Relaxed structures from a DFT study of the fcc Al(111) / 4 atomic planes of rock-salt TiN(001) / fcc Al(111) junction

They can include metastable forms and reference structures, such as a clean host or a free molecule. Learned potentials proposed many of the starting structures, and made any amorphous part.

The stack (Al116N40Ti40), relaxed in r2SCAN under constraints:
196
Lattice="5.7613 0 0 0 14.7725 0 0 0 43" pbc="T T F"
Al 2.871 0.053 6.5
Al 5.752 0.053 6.5
Al 1.431 2.515 6.5
Al 4.311 2.515 6.5
Al 2.871 4.977 6.5
Al 5.752 4.977 6.5
Al 1.431 7.439 6.5
Al 4.311 7.439 6.5
Al 2.871 9.901 6.5
Al 5.752 9.901 6.5
Al 1.431 12.363 6.5
Al 4.311 12.363 6.5
Al 2.871 1.699 8.784
Al 5.752 1.699 8.784
Al 1.431 4.161 8.784
Al 4.311 4.161 8.784
Al 2.871 6.623 8.784
Al 5.752 6.623 8.784
Al 1.431 9.085 8.784
Al 4.311 9.085 8.784
Al 2.871 11.548 8.784
Al 5.752 11.548 8.784
Al 1.431 14.01 8.784
Al 4.311 14.01 8.784
Al 1.429 0.913 11.03
Al 4.309 0.913 11.03
Al 1.431 10.741 11.045
Al 4.311 10.741 11.045
Al 2.872 13.182 11.033
Al 5.752 13.182 11.033
Al 2.872 3.355 11.08
Al 5.753 3.355 11.08
Al 1.431 5.849 11.097
Al 4.312 5.849 11.097
Al 2.873 8.264 11.126
Al 5.754 8.264 11.126
Al 2.867 0.067 13.252
Al 5.748 0.067 13.252
Al 2.869 9.983 13.331
Al 5.75 9.983 13.331
Al 1.429 2.524 13.42
Al 4.31 2.524 13.42
Al 2.872 4.977 13.36
Al 5.752 4.977 13.36
Al 1.431 12.422 13.356
Al 4.311 12.422 13.356
Al 1.43 7.492 13.556
Al 4.311 7.492 13.556
Al 0.003 3.274 15.764
Al 2.884 3.274 15.764
Al 0.005 6.186 15.802
Al 2.885 6.186 15.802
Al 0.008 9.064 15.837
Al 2.889 9.064 15.837
Al 0.002 12.012 15.761
Al 2.883 12.012 15.761
Al 0.01 0.269 15.875
Al 2.89 0.269 15.875
N 0.006 3.214 17.844
N 2.887 3.214 17.844
Ti 1.448 7.637 17.841
Ti 4.328 7.637 17.841
N 0.007 12.066 17.85
N 2.887 12.066 17.85
N 0.007 0.251 17.895
N 2.887 0.251 17.895
Ti 1.448 1.74 17.87
Ti 4.328 1.74 17.87
Ti 1.446 4.689 17.893
Ti 4.327 4.689 17.893
N 0.006 6.155 17.878
N 2.887 6.155 17.878
N 0.007 9.12 17.896
N 2.888 9.12 17.896
Ti 1.447 10.591 17.884
Ti 4.328 10.591 17.884
Ti 1.447 13.538 17.873
Ti 4.328 13.538 17.873
Ti 0.007 0.253 19.976
Ti 2.887 0.253 19.976
N 1.447 1.731 19.99
N 4.328 1.731 19.99
Ti 0.007 3.21 19.966
Ti 2.887 3.21 19.966
N 1.447 4.684 19.999
N 4.328 4.684 19.999
Ti 0.007 6.165 19.987
Ti 2.887 6.165 19.987
N 1.447 7.64 19.992
N 4.328 7.64 19.992
Ti 0.007 9.111 19.98
Ti 2.888 9.111 19.98
N 1.447 10.592 19.998
N 4.328 10.592 19.998
Ti 0.007 12.069 19.973
Ti 2.887 12.069 19.973
N 1.447 13.547 19.995
N 4.328 13.547 19.995
N 0.007 0.254 22.148
N 2.887 0.254 22.148
N 0.007 6.162 22.147
N 2.887 6.162 22.147
Ti 1.447 1.735 22.165
Ti 4.327 1.735 22.165
N 0.007 3.207 22.154
N 2.887 3.207 22.154
Ti 1.447 4.681 22.159
Ti 4.328 4.681 22.159
Ti 1.447 7.636 22.18
Ti 4.328 7.636 22.18
N 0.007 9.115 22.156
N 2.887 9.115 22.156
Ti 1.447 10.593 22.17
Ti 4.328 10.593 22.17
N 0.007 12.072 22.151
N 2.887 12.072 22.151
Ti 1.447 13.55 22.173
Ti 4.328 13.55 22.173
N 1.447 1.726 24.25
N 4.327 1.726 24.25
Ti 0.007 0.255 24.262
Ti 2.887 0.255 24.262
Ti 0.007 3.209 24.305
Ti 2.888 3.209 24.305
N 1.447 4.691 24.268
N 4.328 4.691 24.268
Ti 0.007 6.157 24.252
Ti 2.887 6.157 24.252
N 1.447 7.632 24.302
N 4.328 7.632 24.302
Ti 0.007 9.106 24.276
Ti 2.887 9.106 24.276
N 1.447 10.595 24.25
N 4.328 10.595 24.25
Ti 0.007 12.081 24.273
Ti 2.888 12.081 24.273
N 1.447 13.552 24.296
N 4.328 13.552 24.296
Al 1.449 1.782 26.308
Al 4.33 1.782 26.308
Al 1.447 4.66 26.344
Al 4.327 4.66 26.344
Al 1.451 10.576 26.271
Al 4.332 10.576 26.271
Al 1.445 7.572 26.382
Al 4.325 7.572 26.382
Al 1.444 13.607 26.384
Al 4.325 13.607 26.384
Al 2.874 3.354 28.589
Al 5.754 3.354 28.589
Al 2.874 8.323 28.724
Al 5.754 8.323 28.724
Al 1.431 0.862 28.815
Al 4.312 0.862 28.815
Al 1.431 5.87 28.785
Al 4.311 5.87 28.785
Al 2.873 13.196 28.79
Al 5.754 13.196 28.79
Al 1.429 10.779 28.895
Al 4.309 10.779 28.895
Al 1.428 2.581 31.019
Al 4.309 2.581 31.019
Al 2.868 4.996 31.048
Al 5.749 4.996 31.048
Al 2.868 0.103 31.1
Al 5.749 0.103 31.1
Al 1.429 7.49 31.064
Al 4.309 7.49 31.064
Al 2.869 9.932 31.115
Al 5.749 9.932 31.115
Al 1.429 12.435 31.112
Al 4.309 12.435 31.112
Al 2.867 1.758 33.361
Al 5.748 1.758 33.361
Al 1.427 4.22 33.361
Al 4.308 4.22 33.361
Al 2.867 6.682 33.361
Al 5.748 6.682 33.361
Al 1.427 9.144 33.361
Al 4.308 9.144 33.361
Al 2.867 11.606 33.361
Al 5.748 11.606 33.361
Al 1.427 14.068 33.361
Al 4.308 14.068 33.361
Al 1.427 0.942 35.645
Al 4.308 0.942 35.645
Al 2.867 3.404 35.645
Al 5.748 3.404 35.645
Al 1.427 5.866 35.645
Al 4.308 5.866 35.645
Al 2.867 8.328 35.645
Al 5.748 8.328 35.645
Al 1.427 10.79 35.645
Al 4.308 10.79 35.645
Al 2.867 13.252 35.645
Al 5.748 13.252 35.645

The stack (Al116N40Ti40), relaxed in r2SCAN under constraints:
196
Lattice="5.7613 0 0 0 14.7725 0 0 0 43" pbc="T T F"
Al 1.427 0.339 6.5
Al 4.307 0.339 6.5
Al 2.867 2.801 6.5
Al 5.748 2.801 6.5
Al 1.427 5.263 6.5
Al 4.307 5.263 6.5
Al 2.867 7.726 6.5
Al 5.748 7.726 6.5
Al 1.427 10.188 6.5
Al 4.307 10.188 6.5
Al 2.867 12.65 6.5
Al 5.748 12.65 6.5
Al 1.427 1.986 8.784
Al 4.307 1.986 8.784
Al 2.867 4.448 8.784
Al 5.748 4.448 8.784
Al 1.427 6.91 8.784
Al 4.307 6.91 8.784
Al 2.867 9.372 8.784
Al 5.748 9.372 8.784
Al 1.427 11.834 8.784
Al 4.307 11.834 8.784
Al 2.867 14.296 8.784
Al 5.748 14.296 8.784
Al 2.865 1.176 11.019
Al 5.746 1.176 11.019
Al 1.426 3.625 11.036
Al 4.307 3.625 11.036
Al 2.865 6.128 11.077
Al 5.746 6.128 11.077
Al 1.427 8.549 11.128
Al 4.308 8.549 11.128
Al 2.867 11.032 11.076
Al 5.747 11.032 11.076
Al 1.427 13.459 11.07
Al 4.307 13.459 11.07
Al 1.422 0.383 13.263
Al 4.303 0.383 13.263
Al 2.865 2.813 13.345
Al 5.745 2.813 13.345
Al 1.424 5.225 13.309
Al 4.305 5.225 13.309
Al 1.425 10.221 13.369
Al 4.305 10.221 13.369
Al 2.864 12.702 13.441
Al 5.744 12.702 13.441
Al 2.863 7.718 13.545
Al 5.743 7.718 13.544
Al 1.431 3.05 15.759
Al 4.312 3.05 15.759
Al 1.434 6.027 15.839
Al 4.314 6.027 15.839
Al 1.433 8.918 15.8
Al 4.313 8.918 15.8
Al 1.431 11.825 15.767
Al 4.312 11.825 15.767
Al 1.435 0.001 15.868
Al 4.316 0.001 15.868
N 1.434 3.008 17.836
N 4.314 3.008 17.836
Ti 2.874 7.442 17.85
Ti 5.755 7.442 17.85
N 1.434 0.051 17.896
N 4.315 0.051 17.896
Ti 2.874 1.531 17.87
Ti 5.755 1.531 17.87
Ti 2.874 4.485 17.886
Ti 5.754 4.485 17.886
N 1.433 5.956 17.89
N 4.314 5.956 17.89
N 1.434 8.92 17.874
N 4.315 8.92 17.874
Ti 2.874 10.39 17.89
Ti 5.754 10.39 17.89
N 1.434 11.86 17.854
N 4.314 11.86 17.854
Ti 2.874 13.335 17.859
Ti 5.754 13.335 17.859
Ti 1.434 0.048 19.979
Ti 4.314 0.048 19.979
N 2.874 1.529 19.987
N 5.755 1.529 19.987
Ti 1.434 3.005 19.96
Ti 4.314 3.005 19.96
N 2.874 4.482 19.994
N 5.755 4.482 19.994
Ti 1.433 5.964 19.982
Ti 4.314 5.964 19.982
N 2.874 7.437 19.993
N 5.755 7.437 19.993
Ti 1.434 8.913 19.978
Ti 4.314 8.913 19.978
N 2.874 10.39 20
N 5.755 10.39 20
Ti 1.433 11.866 19.974
Ti 4.314 11.866 19.974
N 2.874 13.343 19.99
N 5.755 13.343 19.99
N 1.434 0.051 22.143
N 4.314 0.051 22.143
N 1.434 3.004 22.149
N 4.314 3.004 22.149
N 1.434 5.959 22.147
N 4.314 5.959 22.147
Ti 2.874 1.529 22.164
Ti 5.754 1.529 22.164
Ti 2.874 4.477 22.161
Ti 5.755 4.477 22.161
Ti 2.874 7.435 22.181
Ti 5.754 7.435 22.181
N 1.434 8.912 22.155
N 4.314 8.912 22.155
Ti 2.874 10.392 22.164
Ti 5.754 10.392 22.164
N 1.434 11.87 22.152
N 4.314 11.87 22.152
Ti 2.874 13.347 22.169
Ti 5.755 13.347 22.169
N 2.874 10.39 24.246
N 5.754 10.39 24.246
Ti 1.434 0.051 24.253
Ti 4.314 0.051 24.253
N 2.874 1.521 24.265
N 5.754 1.521 24.265
Ti 1.433 3 24.294
Ti 4.314 3 24.295
N 2.874 4.485 24.254
N 5.755 4.485 24.254
Ti 1.434 5.955 24.255
Ti 4.314 5.955 24.255
N 2.874 7.433 24.305
N 5.755 7.433 24.305
Ti 1.433 8.908 24.274
Ti 4.314 8.908 24.274
Ti 1.434 11.879 24.281
Ti 4.315 11.879 24.281
N 2.874 13.353 24.291
N 5.755 13.353 24.291
Al 2.874 1.533 26.338
Al 5.755 1.533 26.338
Al 2.874 4.417 26.308
Al 5.755 4.417 26.308
Al 2.874 10.433 26.272
Al 5.755 10.433 26.272
Al 2.875 7.381 26.384
Al 5.755 7.381 26.384
Al 2.875 13.396 26.379
Al 5.756 13.396 26.379
Al 1.438 2.786 28.589
Al 4.319 2.786 28.589
Al 1.437 12.58 28.718
Al 4.317 12.58 28.718
Al 2.877 0.281 28.777
Al 5.757 0.281 28.777
Al 2.876 5.284 28.825
Al 5.757 5.284 28.825
Al 1.437 7.699 28.792
Al 4.318 7.699 28.792
Al 2.878 10.132 28.886
Al 5.758 10.132 28.886
Al 2.874 1.962 31.013
Al 5.755 1.962 31.013
Al 1.436 4.381 31.062
Al 4.316 4.381 31.062
Al 2.875 6.884 31.103
Al 5.756 6.884 31.103
Al 1.436 9.332 31.126
Al 4.316 9.332 31.126
Al 2.875 11.824 31.081
Al 5.755 11.824 31.081
Al 1.434 14.253 31.072
Al 4.315 14.253 31.072
Al 1.435 1.14 33.361
Al 4.315 1.14 33.361
Al 2.875 3.602 33.361
Al 5.755 3.602 33.361
Al 1.435 6.064 33.361
Al 4.315 6.064 33.361
Al 2.875 8.527 33.361
Al 5.755 8.527 33.361
Al 1.435 10.989 33.361
Al 4.315 10.989 33.361
Al 2.875 13.451 33.361
Al 5.755 13.451 33.361
Al 2.875 0.325 35.645
Al 5.755 0.325 35.645
Al 1.435 2.787 35.645
Al 4.315 2.787 35.645
Al 2.875 5.249 35.645
Al 5.755 5.249 35.645
Al 1.435 7.711 35.645
Al 4.315 7.711 35.645
Al 2.875 10.173 35.645
Al 5.755 10.173 35.645
Al 1.435 12.635 35.645
Al 4.315 12.635 35.645

The stack (Al116N40Ti40), relaxed in r2SCAN under constraints:
196
Lattice="5.7613 0 0 0 14.7725 0 0 0 43" pbc="T T F"
Al 0.019 0.108 6.5
Al 2.9 0.108 6.5
Al 1.46 2.571 6.5
Al 4.34 2.571 6.5
Al 0.019 5.033 6.5
Al 2.9 5.033 6.5
Al 1.46 7.495 6.5
Al 4.34 7.495 6.5
Al 0.019 9.957 6.5
Al 2.9 9.957 6.5
Al 1.46 12.419 6.5
Al 4.34 12.419 6.5
Al 0.019 1.755 8.784
Al 2.9 1.755 8.784
Al 1.46 4.217 8.784
Al 4.34 4.217 8.784
Al 0.019 6.679 8.784
Al 2.9 6.679 8.784
Al 1.46 9.141 8.784
Al 4.34 9.141 8.784
Al 0.019 11.603 8.784
Al 2.9 11.603 8.784
Al 1.46 14.065 8.784
Al 4.34 14.065 8.784
Al 1.457 0.927 11.033
Al 4.337 0.927 11.033
Al 0.018 3.43 11.029
Al 2.899 3.43 11.029
Al 0.018 13.259 11.045
Al 2.898 13.259 11.045
Al 1.456 5.872 11.079
Al 4.337 5.872 11.079
Al 0.018 8.367 11.096
Al 2.898 8.367 11.096
Al 1.457 10.782 11.126
Al 4.338 10.782 11.126
Al 1.458 2.586 13.25
Al 4.339 2.586 13.25
Al 1.453 12.5 13.332
Al 4.334 12.5 13.332
Al 0.01 0.167 13.356
Al 2.891 0.167 13.356
Al 0.01 5.041 13.418
Al 2.891 5.041 13.418
Al 1.453 7.493 13.359
Al 4.334 7.493 13.359
Al 0.01 10.008 13.556
Al 2.89 10.008 13.556
Al 1.427 5.782 15.763
Al 4.307 5.782 15.763
Al 1.423 8.695 15.802
Al 4.304 8.695 15.802
Al 1.418 11.572 15.836
Al 4.299 11.572 15.836
Al 1.428 14.517 15.761
Al 4.308 14.517 15.761
Al 1.414 2.775 15.874
Al 4.295 2.775 15.874
N 1.421 5.721 17.843
N 4.302 5.721 17.843
Ti 2.861 10.144 17.839
Ti 5.742 10.144 17.839
N 1.421 14.573 17.849
N 4.302 14.573 17.849
Ti 2.861 1.272 17.872
Ti 5.742 1.272 17.872
N 1.421 2.758 17.894
N 4.301 2.758 17.894
Ti 2.861 4.247 17.869
Ti 5.742 4.247 17.869
Ti 2.862 7.196 17.892
Ti 5.742 7.196 17.892
N 1.421 8.662 17.878
N 4.302 8.662 17.878
N 1.421 11.627 17.896
N 4.302 11.627 17.896
Ti 2.862 13.097 17.883
Ti 5.742 13.097 17.883
N 2.861 1.281 19.993
N 5.742 1.281 19.993
Ti 1.421 2.76 19.976
Ti 4.302 2.76 19.976
N 2.861 4.238 19.989
N 5.742 4.238 19.989
Ti 1.421 5.717 19.964
Ti 4.302 5.717 19.964
N 2.861 7.191 19.998
N 5.742 7.191 19.998
Ti 1.421 8.672 19.986
Ti 4.302 8.672 19.986
N 2.861 10.146 19.992
N 5.742 10.146 19.992
Ti 1.421 11.618 19.98
Ti 4.302 11.618 19.98
N 2.861 13.099 19.998
N 5.742 13.099 19.998
Ti 1.421 14.575 19.971
Ti 4.301 14.575 19.971
N 1.421 2.761 22.146
N 4.302 2.761 22.146
N 1.421 8.669 22.147
N 4.302 8.669 22.147
Ti 2.861 1.285 22.171
Ti 5.742 1.285 22.171
Ti 2.861 4.241 22.164
Ti 5.742 4.241 22.164
N 1.421 5.713 22.153
N 4.302 5.713 22.153
Ti 2.862 7.187 22.159
Ti 5.742 7.187 22.159
Ti 2.861 10.143 22.181
Ti 5.742 10.143 22.181
N 1.421 11.622 22.156
N 4.302 11.622 22.156
Ti 2.861 13.101 22.169
Ti 5.742 13.101 22.169
N 1.421 14.579 22.15
N 4.302 14.579 22.15
N 2.861 13.101 24.249
N 5.742 13.101 24.249
N 2.861 1.288 24.294
N 5.742 1.288 24.294
Ti 1.421 2.762 24.26
Ti 4.302 2.762 24.26
N 2.861 4.233 24.251
N 5.741 4.233 24.251
Ti 1.42 5.714 24.305
Ti 4.301 5.714 24.305
N 2.861 7.197 24.265
N 5.742 7.197 24.265
Ti 1.422 8.664 24.252
Ti 4.302 8.664 24.252
N 2.862 10.139 24.305
N 5.742 10.139 24.305
Ti 1.42 11.613 24.274
Ti 4.301 11.613 24.274
Ti 1.421 14.589 24.274
Ti 4.301 14.589 24.274
Al 2.86 4.281 26.314
Al 5.74 4.281 26.314
Al 2.863 7.155 26.337
Al 5.744 7.155 26.337
Al 2.857 13.097 26.268
Al 5.737 13.097 26.268
Al 2.866 1.346 26.384
Al 5.747 1.346 26.384
Al 2.865 10.073 26.385
Al 5.746 10.073 26.385
Al 1.441 5.788 28.58
Al 4.322 5.788 28.58
Al 1.442 10.745 28.741
Al 4.322 10.745 28.741
Al 1.441 0.847 28.779
Al 4.321 0.847 28.779
Al 0.002 3.291 28.805
Al 2.882 3.291 28.805
Al 0 8.302 28.791
Al 2.88 8.302 28.791
Al 0.005 13.196 28.897
Al 2.886 13.196 28.897
Al 2.879 5.004 31.015
Al 5.759 5.004 31.015
Al 1.441 7.419 31.049
Al 4.321 7.419 31.049
Al 2.88 0.088 31.108
Al 5.761 0.088 31.108
Al 1.44 2.527 31.095
Al 4.321 2.527 31.095
Al 2.88 9.915 31.073
Al 5.76 9.915 31.073
Al 1.443 12.359 31.12
Al 4.323 12.359 31.12
Al 0 1.72 33.362
Al 2.881 1.72 33.362
Al 1.44 4.182 33.362
Al 4.321 4.182 33.362
Al 0 6.644 33.362
Al 2.881 6.644 33.362
Al 1.44 9.106 33.362
Al 4.321 9.106 33.362
Al 0 11.568 33.362
Al 2.881 11.568 33.362
Al 1.44 14.03 33.362
Al 4.321 14.03 33.362
Al 1.44 0.904 35.645
Al 4.321 0.904 35.645
Al 0 3.366 35.645
Al 2.881 3.366 35.645
Al 1.44 5.828 35.645
Al 4.321 5.828 35.645
Al 0 8.29 35.645
Al 2.881 8.29 35.645
Al 1.44 10.752 35.645
Al 4.321 10.752 35.645
Al 0 13.214 35.645
Al 2.881 13.214 35.645

The stack (Al115N40Ti40), relaxed in r2SCAN under constraints:
195
Lattice="5.7613 0 0 0 14.7725 0 0 0 43" pbc="T T F"
Al 2.871 0.053 6.5
Al 5.752 0.053 6.5
Al 1.431 2.515 6.5
Al 4.311 2.515 6.5
Al 2.871 4.977 6.5
Al 5.752 4.977 6.5
Al 1.431 7.439 6.5
Al 4.311 7.439 6.5
Al 2.871 9.901 6.5
Al 5.752 9.901 6.5
Al 1.431 12.363 6.5
Al 4.311 12.363 6.5
Al 2.871 1.699 8.784
Al 5.752 1.699 8.784
Al 1.431 4.161 8.784
Al 4.311 4.161 8.784
Al 2.871 6.623 8.784
Al 5.752 6.623 8.784
Al 1.431 9.085 8.784
Al 4.311 9.085 8.784
Al 2.871 11.548 8.784
Al 5.752 11.548 8.784
Al 1.431 14.01 8.784
Al 4.311 14.01 8.784
Al 1.429 0.902 11.023
Al 4.31 0.903 11.023
Al 2.871 13.178 11.045
Al 5.752 13.178 11.045
Al 2.87 3.349 11.061
Al 5.751 3.349 11.061
Al 1.43 5.848 11.094
Al 4.311 5.848 11.095
Al 2.871 8.263 11.135
Al 5.753 8.263 11.135
Al 1.431 10.742 11.059
Al 4.311 10.741 11.059
Al 2.868 0.079 13.254
Al 5.748 0.079 13.254
Al 2.87 4.954 13.347
Al 5.749 4.954 13.347
Al 1.426 2.523 13.383
Al 4.307 2.523 13.383
Al 2.868 9.968 13.354
Al 5.749 9.969 13.354
Al 1.428 12.42 13.386
Al 4.309 12.419 13.383
Al 1.426 7.465 13.573
Al 4.307 7.464 13.572
Al 2.87 3.065 15.769
Al 5.748 3.065 15.769
Al 2.866 5.997 15.825
Al 5.75 5.998 15.825
Al 2.869 8.88 15.827
Al 5.748 8.88 15.827
Al 2.866 11.805 15.77
Al 5.749 11.805 15.77
Al 2.867 0.029 15.887
Al 5.75 0.029 15.887
Ti 1.428 7.431 17.846
Ti 4.309 7.432 17.843
Ti 4.309 13.324 17.84
N 2.869 0.044 17.915
N 5.749 0.044 17.915
Ti 1.428 1.532 17.856
Ti 4.309 1.528 17.868
N 2.869 3.004 17.86
N 5.749 3.004 17.86
Ti 1.428 4.477 17.894
Ti 4.309 4.478 17.892
N 2.868 5.947 17.892
N 5.749 5.947 17.892
N 2.869 8.911 17.899
N 5.749 8.911 17.899
Ti 1.428 10.381 17.873
Ti 4.308 10.385 17.881
N 2.868 11.854 17.876
N 5.75 11.854 17.876
Ti 1.428 13.326 17.867
Ti 2.87 0.043 19.984
Ti 5.747 0.044 19.984
N 1.428 1.52 19.995
N 4.309 1.522 19.996
Ti 2.868 2.998 19.978
Ti 5.75 2.998 19.977
N 1.428 4.474 20.005
N 4.309 4.473 20.007
Ti 2.869 5.956 19.992
Ti 5.748 5.956 19.992
N 1.428 7.429 19.992
N 4.309 7.43 19.994
Ti 2.868 8.904 19.987
Ti 5.75 8.904 19.987
N 1.428 10.384 20.002
N 4.309 10.383 20.002
Ti 2.87 11.858 19.992
Ti 5.747 11.859 19.991
N 1.428 13.338 19.985
N 4.309 13.339 19.996
Ti 1.428 13.339 22.135
N 2.87 0.043 22.155
N 5.748 0.043 22.155
Ti 1.429 1.519 22.196
Ti 4.309 1.522 22.182
N 2.868 2.995 22.156
N 5.75 2.995 22.156
Ti 1.428 4.475 22.171
Ti 4.309 4.473 22.175
N 2.869 5.953 22.15
N 5.749 5.953 22.15
Ti 1.428 7.432 22.177
Ti 4.309 7.435 22.182
N 2.868 8.908 22.157
N 5.75 8.908 22.157
Ti 1.428 10.383 22.183
Ti 4.309 10.38 22.172
N 2.87 11.864 22.152
N 5.747 11.864 22.153
Ti 4.309 13.338 22.198
Ti 0.006 0.008 24.247
Ti 2.851 0.008 24.246
Ti 0.007 11.887 24.235
Ti 2.849 11.887 24.234
N 1.429 1.507 24.29
N 4.309 1.508 24.268
Ti 2.871 3.011 24.273
Ti 5.748 3.011 24.273
N 1.428 4.482 24.297
N 4.309 4.478 24.316
Ti 2.869 5.952 24.253
Ti 5.749 5.952 24.253
N 1.428 7.429 24.28
N 4.308 7.431 24.292
Ti 2.868 8.907 24.27
Ti 5.749 8.908 24.269
N 1.428 10.403 24.312
N 4.309 10.4 24.284
N 1.428 13.335 24.298
N 4.309 13.333 24.361
Al 4.314 1.464 26.273
Al 1.429 1.631 26.283
Al 1.428 7.431 26.333
Al 4.308 7.458 26.337
Al 1.43 10.258 26.341
Al 4.307 10.385 26.316
Al 1.427 4.544 26.383
Al 4.306 4.534 26.395
Al 4.305 13.28 26.402
Al 2.861 8.771 28.565
Al 5.735 8.774 28.562
Al 2.852 3.833 28.733
Al 5.742 3.833 28.732
Al 2.835 13.731 28.708
Al 5.759 13.736 28.709
Al 1.415 6.279 28.774
Al 4.298 6.289 28.771
Al 1.414 11.292 28.791
Al 4.293 11.309 28.819
Al 1.414 1.386 28.879
Al 4.296 1.411 28.904
Al 1.41 7.982 30.988
Al 4.292 7.977 30.988
Al 2.85 10.397 31.027
Al 5.733 10.397 31.026
Al 4.294 12.913 31.05
Al 2.85 0.574 31.101
Al 5.736 0.572 31.102
Al 1.413 3.074 31.07
Al 4.293 3.079 31.077
Al 2.853 5.505 31.059
Al 5.731 5.504 31.059
Al 1.413 12.898 31.072
Al 2.851 2.231 33.327
Al 5.731 2.231 33.327
Al 1.41 4.693 33.327
Al 4.291 4.693 33.327
Al 2.851 7.155 33.327
Al 5.731 7.155 33.327
Al 1.41 9.617 33.327
Al 4.291 9.617 33.327
Al 2.851 12.079 33.327
Al 5.731 12.079 33.327
Al 1.41 14.542 33.327
Al 4.291 14.542 33.327
Al 1.41 1.415 35.61
Al 4.291 1.415 35.61
Al 2.851 3.877 35.61
Al 5.731 3.877 35.61
Al 1.41 6.34 35.61
Al 4.291 6.34 35.61
Al 2.851 8.802 35.61
Al 5.731 8.802 35.61
Al 1.41 11.264 35.61
Al 4.291 11.264 35.61
Al 2.851 13.726 35.61
Al 5.731 13.726 35.61
